Relaxed structures from a DFT study of C at the asymmetric 52.2° grain boundary (3 -4 0)/(2 -11 10) (Σ75) in bcc W

They can include metastable forms and reference structures, such as a clean host or a free molecule. Learned potentials proposed many of the starting structures, and made any amorphous part.

A form of the boundary (C8W292), relaxed in r2SCAN:
300
Lattice="9.507 0 -0.0065 -3.169 15.8449 -0.0131 1.7583 1.9926 31.493" pbc="T T T"
W 0.803 6.816 0.164
W 3.968 6.819 0.161
W 7.138 6.821 0.159
W -0.772 4.6 0.466
W 2.396 4.6 0.468
W 5.565 4.601 0.468
W 0.809 2.368 0.768
W 3.976 2.373 0.767
W 7.145 2.37 0.769
W 2.376 0.158 1.114
W 5.544 0.156 1.113
W 8.713 0.156 1.113
W -2.399 13.796 1.444
W 0.769 13.797 1.445
W 3.936 13.792 1.446
W -0.823 11.57 1.74
W 2.35 11.566 1.749
W 5.517 11.572 1.748
W 0.788 9.336 2.048
W 3.954 9.335 2.067
W 7.107 9.338 2.055
W -0.776 7.125 2.4
W 2.393 7.125 2.401
W 5.559 7.135 2.403
W 0.826 4.921 2.685
W 3.993 4.937 2.687
W 7.165 4.943 2.675
W 2.403 2.687 2.96
W 5.572 2.691 2.953
W 8.75 2.685 2.953
W 0.781 0.459 3.35
W 3.956 0.461 3.362
W 7.112 0.459 3.351
W -0.833 14.121 3.672
W 2.332 14.124 3.68
W 5.505 14.126 3.673
W 0.735 11.898 3.926
W 3.909 11.89 3.945
W 7.069 11.913 3.937
W -0.837 9.639 4.203
W 2.395 9.62 4.26
W 5.514 9.649 4.279
W 0.837 7.403 4.665
W 4 7.441 4.696
W 7.178 7.432 4.684
W 2.442 5.242 4.917
W 8.795 5.237 4.931
W 5.624 5.286 4.924
W 7.186 3.065 5.023
W 0.867 2.969 5.096
W 4.042 3.023 5.066
W 8.617 0.735 5.597
W 2.414 0.767 5.616
W 5.545 0.763 5.705
W 0.676 14.383 6.008
W 3.803 14.374 5.976
W -2.468 14.501 5.983
W -0.929 12.247 6.117
W 2.224 12.168 6.097
W 5.414 12.268 6.108
W 0.672 9.92 6.212
W 7.082 9.951 6.348
W 3.965 9.965 6.514
C 7.161 1.771 6.778
C 3.998 1.644 6.976
W 2.516 7.564 7.125
W -0.681 7.71 7.145
W 5.697 7.773 7.126
W 8.873 3.012 7.204
W 2.583 3.194 7.186
W 5.695 3.232 7.21
W 0.946 5.349 7.192
W 4.174 5.456 7.158
W 7.332 5.453 7.182
W 1.931 10.116 8.317
C 7.437 8.809 8.425
W -0.798 10.664 8.357
W 6.056 11.351 8.399
W 3.491 12.305 8.372
W 0.773 12.925 8.438
W -1.879 13.575 8.449
W 5.033 14.442 8.433
C 3.74 8.853 8.492
W -0.373 15.928 8.517
W 2.312 15.11 8.567
W 9.686 0.803 8.757
W 6.994 1.497 8.969
W 4.225 2.239 9.204
W 1.44 3.103 9.413
W 8.366 3.936 9.472
W 5.728 4.554 9.534
W 3.048 5.25 9.531
W 0.443 6.116 9.648
W 7.3 6.839 9.627
W 4.69 7.415 9.754
W 2.148 8.154 10.069
W -0.395 8.901 10.165
W 6.512 9.645 10.284
W 3.911 10.348 10.3
W 1.221 11.216 10.541
W -1.419 11.931 10.603
W 5.44 12.659 10.646
W 2.81 13.428 10.727
W 0.137 14.158 10.78
W 7.006 14.888 10.842
W 4.364 15.61 10.98
W 1.684 16.328 11.084
W 2.187 1.224 11.23
W 9.018 1.962 11.348
W 6.371 2.704 11.456
W 3.703 3.448 11.599
W 1.052 4.219 11.735
W 7.922 4.957 11.816
W 5.294 5.678 11.888
W 2.671 6.403 12.01
W 0.036 7.144 12.142
W 6.918 7.867 12.205
W 4.307 8.62 12.316
W 1.684 9.369 12.456
W -0.956 10.117 12.564
W 5.915 10.857 12.653
W 3.301 11.599 12.742
W 0.652 12.359 12.862
W 7.512 13.104 12.948
W 4.875 13.831 13.027
W 2.224 14.564 13.138
W -0.426 15.303 13.231
W 6.426 16.034 13.339
W 6.94 0.921 13.453
W 4.295 1.658 13.569
W 1.633 2.392 13.687
W 8.491 3.132 13.795
W 5.848 3.873 13.898
W 3.212 4.612 14.012
W 0.568 5.354 14.125
W 7.43 6.092 14.231
W 4.804 6.831 14.325
W 2.178 7.575 14.44
W -0.457 8.315 14.539
W 6.415 9.059 14.645
W 3.79 9.803 14.746
W 1.154 10.548 14.859
W 8.021 11.29 14.954
W 5.387 12.035 15.058
W 2.75 12.775 15.16
W 0.106 13.515 15.269
W 6.968 14.254 15.367
W 4.322 14.989 15.476
W 1.674 15.722 15.585
W -0.972 16.458 15.693
W 9.047 1.349 15.803
W 6.401 2.085 15.911
W 3.753 2.819 16.02
W 1.106 3.553 16.13
W 7.969 4.292 16.227
W 5.325 5.033 16.336
W 2.688 5.772 16.438
W 0.053 6.518 16.542
W 6.92 7.259 16.637
W 4.285 8.005 16.751
W 1.659 8.748 16.851
W 8.532 9.492 16.957
W 5.897 10.232 17.056
W 3.271 10.976 17.171
W 0.645 11.715 17.265
W 7.507 12.453 17.371
W 4.863 13.196 17.484
W 2.227 13.935 17.598
W -0.416 14.675 17.701
W 6.442 15.415 17.81
W 3.78 16.149 17.927
W 1.135 16.886 18.043
W 1.648 1.773 18.157
W 8.501 2.504 18.266
W 5.851 3.243 18.358
W 3.2 3.976 18.469
W 0.563 4.703 18.548
W 7.423 5.448 18.634
W 4.774 6.208 18.754
W 2.16 6.95 18.843
W 9.031 7.69 18.932
W 6.391 8.439 19.041
W 3.768 9.188 19.18
W 1.157 9.94 19.291
W 8.039 10.663 19.354
W 5.404 11.404 19.486
W 2.781 12.129 19.608
W 0.153 12.85 19.68
W 7.022 13.588 19.761
W 4.371 14.359 19.897
W 1.704 15.103 20.04
W -0.943 15.846 20.148
W 5.888 16.584 20.266
W 6.391 1.479 20.412
W 3.711 2.197 20.517
W 1.069 2.92 20.654
W 7.937 3.649 20.716
W 5.264 4.379 20.769
W 2.635 5.148 20.85
W 9.494 5.876 20.893
W 6.854 6.591 20.955
W 4.164 7.459 21.196
W 1.563 8.163 21.212
W 8.47 8.906 21.331
W 5.927 9.653 21.427
W 3.385 10.392 21.742
W 7.632 11.691 21.848
W 0.775 10.969 21.869
W 5.027 12.558 21.965
W 2.347 13.253 21.962
W -0.291 13.871 22.024
W 6.634 14.704 22.084
W 3.849 15.569 22.292
W 1.081 16.31 22.527
W -1.611 17.004 22.739
W 5.763 2.697 22.929
W 8.448 1.879 22.979
W 9.954 4.232 23.047
C 4.335 8.954 23.004
W 3.042 3.365 23.063
W 7.302 4.883 23.058
W 4.584 5.502 23.124
W 2.018 6.456 23.097
W 8.873 7.144 23.139
C 0.637 8.998 23.071
W 6.144 7.691 23.179
W 0.743 12.354 24.314
W 3.901 12.352 24.338
W 7.129 12.458 24.305
W 2.38 14.575 24.287
W 5.492 14.613 24.31
W -0.798 14.796 24.292
W 2.378 10.035 24.37
W 8.756 10.098 24.351
W 5.559 10.243 24.371
C 4.077 16.163 24.52
C 0.914 16.036 24.718
W 4.11 7.842 24.982
W 0.993 7.856 25.148
W 7.402 7.887 25.284
W 2.661 5.54 25.388
W 5.85 5.639 25.399
W 9.004 5.561 25.379
W 10.543 3.306 25.514
W 4.272 3.433 25.52
W 7.399 3.424 25.489
W 2.53 17.044 25.791
W 5.661 17.041 25.88
W -0.542 17.072 25.899
W 4.033 14.784 26.43
W 7.208 14.838 26.4
W 0.889 14.742 26.473
W 2.451 12.522 26.572
W 5.633 12.566 26.58
W 8.787 12.57 26.558
W 0.897 10.375 26.812
W 4.075 10.366 26.8
W 7.238 10.404 26.832
W 2.561 8.158 27.217
W 5.68 8.188 27.236
W 8.912 8.169 27.293
W 1.006 5.894 27.559
W 4.165 5.918 27.552
W 7.34 5.91 27.57
W 2.57 3.681 27.823
W 5.743 3.683 27.816
W 8.908 3.686 27.824
W 0.962 17.348 28.145
W 4.119 17.346 28.134
W 7.294 17.348 28.146
W -0.675 15.123 28.543
W 2.503 15.117 28.543
W 5.671 15.12 28.536
W 0.91 12.864 28.822
W 4.082 12.87 28.809
W 7.248 12.886 28.811
W 2.516 10.672 29.093
W 5.681 10.682 29.095
W 8.851 10.683 29.096
W 0.968 8.47 29.441
W 4.121 8.472 29.429
W 7.287 8.471 29.448
W 2.558 6.235 29.748
W 5.724 6.241 29.747
W 8.898 6.237 29.756
W 4.139 4.015 30.05
W 7.306 4.011 30.051
W 10.474 4.011 30.053
W 5.699 17.65 30.382
W -0.638 17.651 30.384
W 2.531 17.651 30.383
W 0.929 15.437 30.727
W 4.099 15.434 30.729
W 7.266 15.439 30.728
W 2.509 13.206 31.028
W 5.679 13.207 31.028
W 8.847 13.207 31.03
W 0.937 10.986 31.337
W 4.106 10.989 31.335
W 7.272 10.991 31.332

A form of the boundary (C8W292), relaxed in r2SCAN:
300
Lattice="9.507 0 -0.0002 -3.169 15.8449 0.0024 1.8525 1.971 31.5198" pbc="T T T"
W 0.806 6.815 0.16
W 3.972 6.818 0.155
W 7.141 6.82 0.155
W -0.767 4.599 0.462
W 2.4 4.597 0.464
W 5.57 4.598 0.463
W 0.813 2.365 0.764
W 3.979 2.369 0.762
W 7.148 2.367 0.761
W 2.38 0.158 1.117
W 5.539 0.157 1.121
W 8.709 0.155 1.111
W -2.402 13.796 1.443
W 3.929 13.797 1.449
W 0.764 13.801 1.452
W -0.829 11.572 1.749
W 5.511 11.577 1.748
W 2.343 11.571 1.756
W 0.784 9.337 2.05
W 3.95 9.336 2.065
W 7.108 9.335 2.063
W -0.769 7.125 2.398
W 2.395 7.12 2.405
W 5.563 7.138 2.398
W 0.835 4.919 2.672
W 3.997 4.932 2.673
W 7.174 4.944 2.663
W 5.578 2.689 2.945
W 8.754 2.681 2.945
W 2.409 2.681 2.962
W 0.773 0.458 3.336
W 3.949 0.463 3.383
W 7.095 0.461 3.365
W -0.843 14.126 3.683
W 2.314 14.135 3.697
W 5.491 14.125 3.669
W 0.723 11.906 3.932
W 3.897 11.895 3.944
W 7.062 11.909 3.941
W -0.835 9.632 4.218
W 2.387 9.622 4.256
W 5.513 9.664 4.265
W 0.85 7.391 4.663
W 4.002 7.433 4.692
W 7.191 7.42 4.687
W -0.684 5.228 4.91
W 2.468 5.207 4.924
W 5.635 5.271 4.894
W 7.202 3.073 5.015
W 0.876 2.977 5.079
W 4.075 2.998 5.069
W 8.607 0.722 5.589
W 2.27 0.77 5.622
W 5.543 0.736 5.806
W 3.788 14.375 5.983
W 0.632 14.455 6.041
W 6.998 14.47 5.978
W -0.939 12.246 6.129
W 2.213 12.186 6.102
W 5.399 12.257 6.104
W 0.691 9.922 6.228
W 7.086 9.954 6.364
W 3.94 9.994 6.487
C 7.182 1.77 6.765
W 5.549 7.859 6.928
W -0.679 7.72 7.127
W 2.722 2.999 7.176
W 8.908 2.967 7.2
W 5.757 3.242 7.2
W 0.991 5.253 7.201
W 4.204 5.435 7.169
W 7.344 5.441 7.176
W 2.462 7.508 7.176
W 1.98 10.106 8.328
C 5.875 6.344 8.357
W -0.763 10.673 8.371
W 6.095 11.387 8.409
W 3.516 12.307 8.378
W 0.809 12.923 8.443
W 5.059 14.442 8.439
C 3.774 8.803 8.452
C 7.568 8.799 8.481
W -1.84 13.595 8.456
W -0.324 15.927 8.546
W 2.322 15.129 8.555
W 9.727 0.799 8.753
W 6.978 1.506 8.956
W 4.275 2.232 9.224
W 1.504 3.078 9.386
W 8.423 3.928 9.463
W 5.769 4.573 9.541
W 3.059 5.235 9.552
W 0.532 6.115 9.636
W 7.489 6.855 9.728
W 4.753 7.424 9.759
W 2.211 8.165 10.092
W -0.308 8.93 10.201
W 6.569 9.635 10.28
W 3.97 10.361 10.308
W 1.274 11.227 10.553
W -1.37 11.942 10.613
W 5.486 12.667 10.655
W 2.856 13.428 10.737
W 0.186 14.164 10.79
W 7.053 14.895 10.854
W 4.41 15.616 10.973
W 1.733 16.327 11.104
W 2.229 1.226 11.244
W 9.069 1.965 11.346
W 6.442 2.698 11.482
W 3.77 3.45 11.599
W 1.112 4.214 11.727
W 7.986 4.96 11.817
W 5.356 5.679 11.915
W 2.738 6.404 12.013
W 0.11 7.146 12.158
W 6.977 7.883 12.228
W 4.367 8.629 12.329
W 1.746 9.379 12.478
W -0.902 10.124 12.577
W 5.971 10.864 12.664
W 3.355 11.61 12.755
W 0.704 12.368 12.874
W 7.563 13.111 12.959
W 4.925 13.841 13.037
W 2.277 14.574 13.147
W -0.375 15.31 13.245
W 6.479 16.04 13.35
W 6.998 0.927 13.466
W 4.349 1.663 13.581
W 1.693 2.398 13.691
W 8.556 3.139 13.807
W 5.91 3.878 13.912
W 3.271 4.616 14.019
W 0.632 5.358 14.133
W 7.495 6.098 14.242
W 4.862 6.84 14.341
W 2.238 7.58 14.454
W -0.399 8.32 14.552
W 6.474 9.068 14.66
W 3.847 9.811 14.761
W 1.211 10.555 14.87
W 8.076 11.3 14.969
W 5.44 12.043 15.069
W 2.805 12.782 15.173
W 0.16 13.523 15.282
W 7.02 14.261 15.379
W 4.376 14.995 15.488
W 1.73 15.73 15.597
W -0.918 16.465 15.706
W 9.107 1.356 15.814
W 6.46 2.09 15.923
W 3.813 2.826 16.032
W 1.169 3.559 16.14
W 8.03 4.298 16.238
W 5.385 5.038 16.347
W 2.749 5.778 16.451
W 0.114 6.521 16.55
W 6.979 7.265 16.649
W 4.342 8.01 16.759
W 1.716 8.753 16.86
W 8.589 9.501 16.968
W 5.952 10.24 17.065
W 3.328 10.98 17.178
W 0.695 11.723 17.277
W 7.557 12.462 17.387
W 4.918 13.205 17.5
W 2.28 13.942 17.608
W -0.366 14.682 17.712
W 6.497 15.422 17.828
W 3.841 16.157 17.939
W 1.192 16.894 18.054
W 1.711 1.78 18.169
W 8.565 2.511 18.274
W 5.913 3.247 18.373
W 3.265 3.979 18.482
W 0.627 4.709 18.561
W 7.485 5.453 18.645
W 4.834 6.21 18.764
W 2.219 6.956 18.856
W 9.092 7.696 18.943
W 6.443 8.442 19.042
W 3.823 9.191 19.19
W 1.212 9.938 19.292
W 8.08 10.674 19.362
W 5.451 11.416 19.506
W 2.833 12.142 19.605
W 0.204 12.861 19.702
W 7.078 13.607 19.793
W 4.42 14.371 19.921
W 1.748 15.122 20.037
W -0.88 15.856 20.174
W 5.96 16.595 20.276
W 6.457 1.493 20.416
W 3.78 2.204 20.546
W 1.137 2.925 20.666
W 8.004 3.656 20.729
W 5.334 4.392 20.783
W 2.703 5.154 20.865
W 9.56 5.879 20.906
W 6.915 6.593 20.966
W 4.22 7.46 21.212
W 1.621 8.185 21.24
W 8.498 8.89 21.318
W 5.979 9.656 21.428
W 3.437 10.396 21.76
W 0.701 10.965 21.792
W 7.657 11.706 21.883
W 5.13 12.585 21.968
W 2.42 13.248 21.978
W -0.234 13.892 22.056
W 6.686 14.743 22.133
W 3.915 15.588 22.295
W 1.212 16.315 22.564
W -1.537 17.021 22.767
W 8.513 1.894 22.974
W 5.868 2.691 22.965
C 0.621 9.022 23.039
W 3.13 3.378 23.081
W 10.029 4.225 23.064
W 7.381 4.897 23.077
W 4.674 5.513 23.141
W 2.095 6.433 23.11
W 8.953 7.147 23.149
C 4.416 9.017 23.068
W 6.209 7.715 23.192
C 2.314 11.476 23.163
W 5.728 10.313 24.343
W 0.846 12.379 24.343
W 7.198 12.567 24.319
W 2.433 14.579 24.319
W 5.468 14.822 24.343
W -0.719 14.853 24.319
W 8.869 10.1 24.392
W 3.986 12.386 24.35
W 2.641 9.962 24.591
C 1.008 16.05 24.755
W 4.25 7.827 25.032
W 1.104 7.866 25.156
W 7.499 7.898 25.292
W 2.79 5.563 25.416
W 5.977 5.635 25.418
W 9.129 5.574 25.391
W 1.192 3.35 25.541
W 4.402 3.446 25.537
W 7.558 3.366 25.478
W 2.647 17.084 25.713
W -0.417 17.098 25.931
W 5.919 17.05 25.897
W 7.314 14.843 26.44
W 0.988 14.748 26.504
W 4.114 14.823 26.45
W 2.555 12.55 26.626
W 5.721 12.613 26.595
W 8.873 12.593 26.61
W 0.998 10.401 26.832
W 4.187 10.387 26.827
W 7.339 10.429 26.856
W 2.676 8.156 27.254
W 5.803 8.198 27.263
W 9.025 8.188 27.301
W 1.128 5.911 27.578
W 4.292 5.925 27.575
W 7.467 5.914 27.587
W 5.876 3.686 27.823
W 9.033 3.695 27.836
W 2.699 3.695 27.851
W 4.24 17.358 28.136
W 1.095 17.359 28.155
W 7.417 17.363 28.183
W -0.564 15.14 28.575
W 2.612 15.132 28.574
W 5.781 15.14 28.558
W 4.192 12.889 28.846
W 7.354 12.901 28.848
W 1.016 12.877 28.856
W 2.627 10.683 29.121
W 5.795 10.7 29.114
W 8.959 10.695 29.122
W 1.082 8.485 29.457
W 4.239 8.485 29.454
W 7.405 8.484 29.469
W 2.678 6.243 29.772
W 5.847 6.25 29.763
W 9.019 6.249 29.77
W 4.26 4.024 30.071
W 7.425 4.019 30.067
W 10.591 4.024 30.077
W -0.519 17.666 30.408
W 2.65 17.663 30.399
W 5.81 17.663 30.403
W 1.042 15.454 30.758
W 4.211 15.452 30.757
W 7.376 15.455 30.755
W 2.62 13.223 31.057
W 5.789 13.224 31.056
W 8.957 13.222 31.058
W 1.048 11 31.365
W 4.218 11.003 31.364
W 7.384 11.006 31.359

A form of the boundary (C8W292), relaxed in r2SCAN:
300
Lattice="9.507 0 0.0055 -3.169 15.8449 -0.0005 1.8449 1.9762 31.5329" pbc="T T T"
W 0.807 6.817 0.158
W 3.974 6.819 0.156
W 7.143 6.817 0.157
W -0.766 4.598 0.463
W 2.404 4.599 0.463
W 5.573 4.598 0.464
W 0.812 2.366 0.763
W 3.983 2.368 0.763
W 7.15 2.37 0.761
W 2.376 0.158 1.111
W 5.543 0.156 1.12
W 8.71 0.157 1.116
W -2.406 13.797 1.445
W 0.76 13.799 1.442
W 3.929 13.793 1.446
W -0.833 11.571 1.753
W 2.339 11.568 1.754
W 5.509 11.578 1.751
W 0.782 9.337 2.052
W 3.951 9.335 2.067
W 7.106 9.336 2.062
W -0.767 7.127 2.395
W 2.399 7.122 2.403
W 5.568 7.133 2.405
W 0.838 4.923 2.666
W 4.005 4.932 2.674
W 7.179 4.933 2.674
W 2.409 2.684 2.946
W 5.584 2.685 2.954
W 8.749 2.68 2.952
W 0.766 0.461 3.35
W 3.935 0.457 3.361
W 7.103 0.458 3.351
W -0.855 14.132 3.68
W 2.308 14.124 3.681
W 5.484 14.136 3.675
W 0.716 11.911 3.929
W 3.891 11.9 3.944
W 7.053 11.912 3.942
W -0.838 9.63 4.224
W 2.391 9.622 4.257
W 5.514 9.664 4.271
W 0.854 7.394 4.663
W 4.014 7.429 4.7
W 7.193 7.423 4.685
W -0.674 5.224 4.899
W 2.48 5.223 4.916
W 5.664 5.243 4.901
W 0.897 2.992 5.06
W 4.059 3.008 5.063
W 7.232 2.993 5.063
W 2.267 0.782 5.636
W 8.6 0.747 5.669
W 5.461 0.755 5.674
W 0.614 14.448 6.028
W 3.778 14.414 5.963
W 6.985 14.493 5.994
W -0.959 12.247 6.124
W 2.204 12.189 6.096
W 5.387 12.275 6.105
W 0.695 9.932 6.226
W 7.082 9.959 6.372
W 3.942 10.003 6.488
W 5.546 7.852 6.936
W -0.674 7.731 7.127
W 8.985 3.006 7.166
W 2.717 3.062 7.188
W 5.859 3.15 7.211
W 1.006 5.262 7.188
W 4.234 5.401 7.168
W 7.373 5.451 7.163
W 2.475 7.504 7.189
C 5.472 1.247 7.739
W 1.987 10.11 8.324
C 5.889 6.33 8.351
C 3.789 8.8 8.443
W -0.76 10.686 8.368
W 6.088 11.405 8.409
W 3.499 12.337 8.378
W 0.803 12.928 8.438
W 5.049 14.48 8.427
C 7.58 8.799 8.483
W -1.846 13.61 8.461
W 2.336 15.207 8.54
W -0.382 15.92 8.565
W 9.706 0.823 8.718
W 7.109 1.555 9.096
W 4.255 2.219 9.247
W 1.51 3.078 9.397
W 8.434 3.937 9.443
W 5.774 4.559 9.522
W 3.072 5.224 9.558
W 0.541 6.116 9.638
W 7.491 6.854 9.725
W 4.761 7.414 9.756
W 2.22 8.166 10.086
W -0.302 8.933 10.197
W 6.574 9.64 10.272
W 3.974 10.359 10.298
W 1.276 11.23 10.551
W -1.371 11.944 10.613
W 5.488 12.669 10.657
W 2.858 13.424 10.747
W 0.195 14.169 10.791
W 7.051 14.893 10.859
W 4.414 15.608 10.999
W 1.74 16.324 11.13
W 2.233 1.227 11.254
W 9.098 1.975 11.378
W 6.444 2.712 11.497
W 3.773 3.46 11.616
W 1.117 4.221 11.736
W 7.992 4.964 11.811
W 5.363 5.68 11.912
W 2.744 6.412 12.016
W 0.117 7.152 12.158
W 6.982 7.886 12.224
W 4.372 8.631 12.329
W 1.75 9.382 12.476
W -0.898 10.125 12.577
W 5.973 10.866 12.662
W 3.358 11.608 12.758
W 0.706 12.366 12.877
W 7.568 13.112 12.962
W 4.931 13.838 13.046
W 2.282 14.569 13.161
W -0.371 15.309 13.25
W 6.485 16.039 13.361
W 7.006 0.931 13.476
W 4.354 1.668 13.595
W 1.702 2.402 13.704
W 8.561 3.146 13.817
W 5.918 3.885 13.92
W 3.278 4.623 14.029
W 0.638 5.365 14.138
W 7.502 6.103 14.247
W 4.869 6.844 14.343
W 2.244 7.584 14.46
W -0.394 8.322 14.556
W 6.479 9.069 14.663
W 3.851 9.811 14.764
W 1.215 10.555 14.876
W 8.079 11.297 14.973
W 5.445 12.04 15.074
W 2.81 12.778 15.178
W 0.164 13.52 15.288
W 7.028 14.259 15.385
W 4.382 14.994 15.497
W 1.735 15.729 15.6
W -0.913 16.465 15.713
W 9.115 1.359 15.818
W 6.466 2.095 15.931
W 3.819 2.829 16.035
W 1.173 3.565 16.147
W 8.038 4.304 16.243
W 5.391 5.046 16.354
W 2.756 5.783 16.458
W 0.122 6.526 16.559
W 6.986 7.269 16.656
W 4.35 8.013 16.768
W 1.722 8.755 16.868
W 8.595 9.502 16.976
W 5.957 10.24 17.072
W 3.332 10.98 17.188
W 0.699 11.72 17.285
W 7.563 12.459 17.394
W 4.923 13.201 17.503
W 2.283 13.939 17.611
W -0.359 14.678 17.715
W 6.499 15.422 17.828
W 3.847 16.156 17.937
W 1.195 16.892 18.056
W 1.716 1.785 18.17
W 8.572 2.514 18.282
W 5.92 3.255 18.371
W 3.27 3.985 18.486
W 0.633 4.712 18.57
W 7.495 5.457 18.655
W 4.844 6.215 18.774
W 2.228 6.958 18.87
W 9.1 7.698 18.954
W 6.451 8.442 19.056
W 3.829 9.193 19.202
W 1.219 9.938 19.307
W 8.085 10.671 19.373
W 5.457 11.412 19.515
W 2.838 12.143 19.619
W 0.21 12.859 19.721
W 7.084 13.602 19.796
W 4.428 14.364 19.916
W 1.757 15.111 20.035
W -0.897 15.849 20.154
W 5.968 16.597 20.277
W 6.461 1.499 20.401
W 3.787 2.216 20.533
W 1.15 2.931 20.672
W 8.007 3.655 20.741
W 5.344 4.4 20.784
W 2.714 5.155 20.875
W 9.572 5.879 20.918
W 6.926 6.594 20.981
W 4.227 7.465 21.234
W 1.627 8.184 21.259
W 8.504 8.89 21.334
W 5.981 9.658 21.445
W 3.44 10.409 21.776
W 0.711 10.969 21.806
W 7.661 11.707 21.894
W 5.13 12.6 21.973
W 2.427 13.264 22.009
W -0.233 13.887 22.089
W 6.691 14.746 22.134
W 3.946 15.605 22.284
W 1.092 16.269 22.436
W -1.505 17.001 22.813
W 8.583 1.904 22.967
W 5.865 2.617 22.991
C 0.622 9.024 23.048
W 3.152 3.343 23.105
W 10.048 4.214 23.071
W 7.399 4.896 23.093
W 2.113 6.419 23.123
C 4.412 9.024 23.089
W 4.702 5.487 23.154
W 8.961 7.138 23.164
W 6.214 7.714 23.208
C 2.313 11.494 23.181
C 2.729 16.577 23.792
W 5.726 10.32 24.342
W 7.195 12.562 24.343
W 2.342 14.674 24.321
W 5.484 14.762 24.344
W 8.875 10.093 24.405
W 0.828 12.373 24.368
W 3.967 12.423 24.364
W -0.784 14.817 24.366
W 2.656 9.972 24.596
W 4.259 7.821 25.043
W 1.119 7.864 25.16
W 7.506 7.892 25.306
W 2.814 5.549 25.427
W 5.997 5.634 25.435
W 9.161 5.577 25.408
W 1.217 3.33 25.538
W 7.587 3.376 25.504
W 4.424 3.409 25.569
W 5.934 17.042 25.895
W -0.398 17.077 25.863
W 2.74 17.069 25.858
W 0.969 14.831 26.468
W 4.143 14.816 26.469
W 7.304 14.832 26.472
W 2.538 12.58 26.631
W 5.721 12.601 26.616
W 8.875 12.599 26.633
W 1.008 10.401 26.847
W 4.187 10.395 26.832
W 7.347 10.43 26.869
W 2.687 8.159 27.261
W 5.811 8.201 27.274
W 9.04 8.193 27.307
W 1.149 5.911 27.589
W 4.31 5.924 27.588
W 7.485 5.913 27.602
W 2.718 3.687 27.857
W 5.893 3.7 27.851
W 9.056 3.692 27.852
W 1.099 17.366 28.18
W 4.266 17.367 28.17
W 7.436 17.362 28.181
W -0.548 15.144 28.58
W 2.617 15.139 28.577
W 5.792 15.14 28.585
W 1.022 12.891 28.858
W 4.196 12.892 28.858
W 7.363 12.901 28.866
W 2.634 10.691 29.127
W 5.803 10.702 29.128
W 8.968 10.697 29.137
W 1.095 8.487 29.469
W 4.25 8.488 29.464
W 7.419 8.487 29.48
W 2.692 6.246 29.78
W 5.862 6.256 29.778
W 9.034 6.253 29.779
W 4.272 4.031 30.085
W 7.441 4.025 30.09
W 10.607 4.027 30.087
W -0.508 17.667 30.416
W 2.659 17.668 30.411
W 5.825 17.666 30.42
W 1.051 15.454 30.77
W 4.218 15.456 30.769
W 7.389 15.458 30.769
W 2.629 13.226 31.068
W 5.798 13.225 31.069
W 8.967 13.226 31.069
W 1.058 11.007 31.374
W 4.228 11.005 31.375
W 7.394 11.006 31.374
